Relaxed structures from a DFT study of an O vacancy in amorphous In-Ga-Zn oxide (In:Ga:Zn = 1:3:6)

They can include metastable forms and reference structures, such as a clean host or a free molecule. Learned potentials proposed many of the starting structures, and made any amorphous part.

A periodic cell (Ga21In7O83Zn42), relaxed in r2SCAN:
153
Lattice="12.4841 0 0 0 12.4841 0 0 0 12.4841" pbc="T T T"
O 6.928 2.975 0.063
Zn 1.13 5.142 0.131
Ga 3.62 7.52 0.067
O 0.476 10.834 0.324
Zn 6.227 4.691 0.537
Zn 2.238 11.629 0.574
O 9.759 2.646 0.748
O 1.424 0.926 0.778
Zn 11.064 4.109 1.092
O 2.475 6.19 1.05
O 8.097 0.224 1.262
O 11.268 0.361 1.268
In 10.742 7.084 1.309
O 9.374 5.406 1.367
O 4.72 1.343 1.453
Zn 6.62 1.705 1.53
O 0.525 3.845 1.515
O 0.236 8.194 1.456
O 6.211 10.216 1.461
Zn 3.838 3.111 1.608
O 4.511 7.607 1.679
Ga 9.701 1.124 1.797
O 5.21 4.529 2.182
Ga 0.445 0.268 2.272
O 10.173 8.844 2.257
Zn 1.196 6.799 2.443
Ga 5.703 8.746 2.412
Zn 3.881 5.903 2.471
Zn 7.312 11.373 2.616
O 2.275 11.78 2.608
Zn 3.982 0.15 2.823
Zn 8.777 4.237 2.789
O 7.257 7.927 2.881
O 7.539 2.625 2.975
Ga 1.166 3.259 3.124
O 11.848 6.483 3.14
In 12.09 9.253 3.142
O 3 3.207 3.385
O 10.604 3.732 3.449
Ga 8.795 8.852 3.431
O 12.117 11.352 3.449
O 5.826 12.246 3.404
O 0.406 1.644 3.524
O 9.741 0.851 3.632
Zn 6.177 3.854 3.801
O 8.571 10.626 3.845
O 2.638 6.565 3.853
O 4.915 9.196 4.006
Zn 11.168 2.054 4.325
Ga 11.525 5.1 4.253
O 1.479 9.146 4.335
Zn 1.631 11.126 4.271
Zn 10.311 11.471 4.33
O 7.75 4.914 4.375
Zn 7.255 6.726 4.406
Zn 8.176 1.634 4.504
Zn 3.223 8.398 4.458
O 0.751 4.413 4.601
O 8.935 7.631 4.802
O 3.805 0.733 4.857
Ga 3.619 2.59 5.053
O 11.371 8.892 5.086
Ga 5.456 12.422 5.157
O 5.366 3.104 5.371
Ga 1.874 5.769 5.362
O 7.078 0.596 5.825
Ga 10.458 7.477 5.752
O 10.692 5.578 5.86
In 5.814 9.171 5.874
Zn 8.814 4.735 6.034
O 8.646 2.782 6.096
O 6.432 7.113 6.149
Zn 0.576 8.82 6.108
O 1.439 11.502 6.061
O 11.344 1.72 6.182
O 0.68 6.811 6.31
O 5.053 11.079 6.344
O 10.26 11.344 6.309
O 2.373 2.448 6.41
O 3.303 5.191 6.356
O 3.923 8.204 6.373
Zn 2.501 0.435 6.66
Zn 6.695 2.444 6.671
Zn 12.162 11.844 6.812
Zn 4.708 6.405 6.886
O 7.563 9.637 6.922
Zn 0.431 2.396 7.039
In 8.207 11.647 6.98
Ga 9.901 2.053 7.289
Zn 12.14 5.702 7.538
O 9.987 7.881 7.492
Zn 10.329 9.764 7.622
Zn 2.654 3.987 7.712
In 7.925 7.494 7.669
O 12.297 9.859 7.661
O 8.434 5.399 7.856
Zn 3.239 8.949 7.926
O 3.941 0.566 7.979
O 0.578 0.659 8.034
O 0.716 4.071 7.992
O 9.126 0.652 8.162
Ga 4.978 11.544 8.157
O 6.71 2.693 8.529
O 10.479 3.16 8.602
O 6.74 11.827 8.629
O 5.459 6.044 8.657
Zn 5.764 4.234 8.812
O 1.793 8.114 8.795
O 4.278 10.097 9.017
Ga 9.567 4.659 9.104
O 3.822 3.507 9.197
O 11.227 5.601 9.306
Ga 0.546 9.402 9.264
O 9.461 10.447 9.308
Ga 3.795 1.653 9.457
O 7.311 8.255 9.501
Zn 7.437 10.166 9.526
Zn 6.949 1.097 9.629
Ga 0.947 0.086 9.718
Zn 10.046 12.384 9.655
O 1.529 10.826 9.908
In 12.453 3.738 10.011
Zn 2.19 6.966 10.238
O 2.274 1.159 10.436
In 5.828 7.166 10.446
O 5.188 1.124 10.503
O 11.745 0.082 10.561
O 11.942 8.705 10.601
O 1.514 5.245 10.668
Zn 3.222 10.095 10.688
O 9.002 4.339 10.846
Zn 11.329 6.777 10.817
O 8.525 1.047 10.948
Zn 3.353 4.45 10.919
Zn 9.955 9.316 10.908
O 3.976 6.313 11.115
O 6.993 10.985 11.325
O 2.325 8.511 11.621
O 4.954 8.76 11.608
Ga 8.584 2.792 11.775
O 9.767 7.581 11.793
O 6.769 6.068 11.921
Zn 1.36 2.298 11.95
Zn 8.655 5.973 12.038
O 9.887 11.011 11.99
Ga 8.326 11.987 12.038
Zn 4.214 1.028 12.11
O 3.925 11.364 12.136
Ga 11.552 11.827 12.249
O 3.227 3.091 12.276
Zn 0.577 9.011 12.26
Ga 5.537 10.37 12.264
O 11.749 5.733 12.45

A periodic cell (Ga21In7O83Zn42), relaxed in HSE06:
153
Lattice="12.4841 0 0 0 12.4841 0 0 0 12.4841" pbc="T T T"
O 6.94 2.987 0.059
Zn 1.127 5.157 0.139
Ga 3.627 7.527 0.062
O 0.473 10.832 0.31
Zn 6.228 4.695 0.537
Zn 2.234 11.611 0.597
O 9.767 2.635 0.74
O 1.42 0.908 0.779
Zn 11.069 4.105 1.085
O 2.473 6.204 1.052
O 8.101 0.23 1.254
O 11.27 0.355 1.272
In 10.757 7.073 1.309
O 9.384 5.407 1.371
O 4.734 1.343 1.459
Zn 6.634 1.722 1.522
O 0.531 3.835 1.508
O 0.24 8.203 1.465
O 6.197 10.211 1.458
Zn 3.846 3.104 1.612
O 4.497 7.627 1.681
Ga 9.705 1.12 1.792
O 5.203 4.535 2.18
O 10.182 8.822 2.242
Ga 0.446 0.265 2.273
Ga 5.701 8.747 2.416
Zn 3.882 5.919 2.46
Zn 1.212 6.823 2.457
Zn 7.305 11.374 2.598
O 2.277 11.785 2.618
Zn 3.989 0.152 2.832
Zn 8.788 4.251 2.807
O 7.251 7.918 2.861
O 7.539 2.636 2.979
Ga 1.165 3.255 3.118
O 11.859 6.477 3.127
In 12.079 9.249 3.138
O 2.994 3.187 3.385
Ga 8.789 8.844 3.39
O 12.114 11.337 3.438
O 5.823 12.219 3.414
O 0.401 1.644 3.512
O 10.611 3.742 3.454
O 9.742 0.856 3.625
Zn 6.18 3.86 3.803
O 8.583 10.615 3.794
O 2.653 6.564 3.864
O 4.937 9.173 4.024
Ga 11.537 5.107 4.248
Zn 11.17 2.057 4.319
O 1.479 9.131 4.328
Zn 1.613 11.104 4.266
Zn 10.299 11.468 4.324
O 7.743 4.93 4.377
Zn 7.254 6.743 4.414
Zn 8.183 1.642 4.503
Zn 3.231 8.396 4.477
O 0.76 4.419 4.585
O 8.93 7.647 4.773
O 3.825 0.733 4.866
Ga 3.622 2.584 5.05
O 11.375 8.868 5.07
Ga 5.468 12.414 5.16
O 5.362 3.105 5.368
Ga 1.888 5.758 5.36
Ga 10.432 7.48 5.738
O 7.087 0.588 5.821
O 10.691 5.591 5.842
In 5.819 9.179 5.889
Zn 8.813 4.737 6.037
O 8.636 2.786 6.1
Zn 0.565 8.777 6.096
O 1.451 11.503 6.055
O 11.333 1.762 6.177
O 6.441 7.132 6.163
O 0.695 6.785 6.314
O 10.256 11.337 6.304
O 2.374 2.442 6.401
O 3.309 5.196 6.366
O 3.939 8.218 6.392
O 5.061 11.082 6.354
Zn 2.52 0.431 6.644
Zn 6.692 2.437 6.668
Zn 12.178 11.803 6.818
Zn 4.711 6.418 6.906
O 7.562 9.661 6.919
In 8.211 11.657 6.989
Zn 0.431 2.375 7.052
Ga 9.898 2.062 7.287
Zn 12.136 5.678 7.529
O 9.959 7.887 7.469
Zn 10.322 9.761 7.622
Zn 2.646 3.98 7.702
In 7.918 7.495 7.679
O 12.295 9.831 7.656
O 8.444 5.413 7.857
Zn 3.254 8.973 7.94
O 0.553 0.64 8.033
O 3.936 0.563 7.99
O 0.712 4.056 7.999
O 9.146 0.646 8.149
Ga 4.986 11.555 8.162
O 6.686 2.69 8.523
O 10.463 3.165 8.602
O 6.744 11.835 8.633
O 5.454 6.039 8.674
Zn 5.727 4.22 8.83
O 1.812 8.124 8.799
O 4.279 10.123 9.03
Ga 9.565 4.662 9.106
O 3.802 3.499 9.201
O 11.221 5.601 9.301
Ga 0.549 9.392 9.259
O 9.463 10.442 9.315
Ga 3.778 1.648 9.464
O 7.281 8.257 9.484
Zn 7.44 10.168 9.53
Zn 6.928 1.108 9.638
Ga 0.931 0.087 9.715
Zn 10.041 12.383 9.659
O 1.511 10.827 9.895
In 12.451 3.748 10.014
Zn 2.208 6.976 10.244
O 2.255 1.159 10.425
O 5.168 1.133 10.51
In 5.832 7.158 10.454
O 11.741 0.092 10.568
O 11.953 8.698 10.599
O 1.508 5.261 10.672
Zn 3.206 10.119 10.687
O 8.999 4.341 10.845
Zn 11.327 6.773 10.816
O 8.513 1.052 10.95
Zn 3.327 4.448 10.921
Zn 9.973 9.324 10.925
O 3.982 6.309 11.125
O 6.994 10.981 11.335
O 2.337 8.52 11.624
O 4.967 8.748 11.609
Ga 8.592 2.796 11.775
O 9.776 7.581 11.795
O 6.773 6.073 11.922
Zn 1.357 2.287 11.962
Zn 8.659 5.978 12.047
O 9.888 11.028 11.987
Ga 8.324 11.993 12.034
Zn 4.209 1.03 12.121
O 3.924 11.355 12.146
O 3.223 3.089 12.281
Zn 0.585 9.008 12.263
Ga 5.534 10.359 12.26
Ga 11.556 11.835 12.251
O 11.749 5.738 12.454
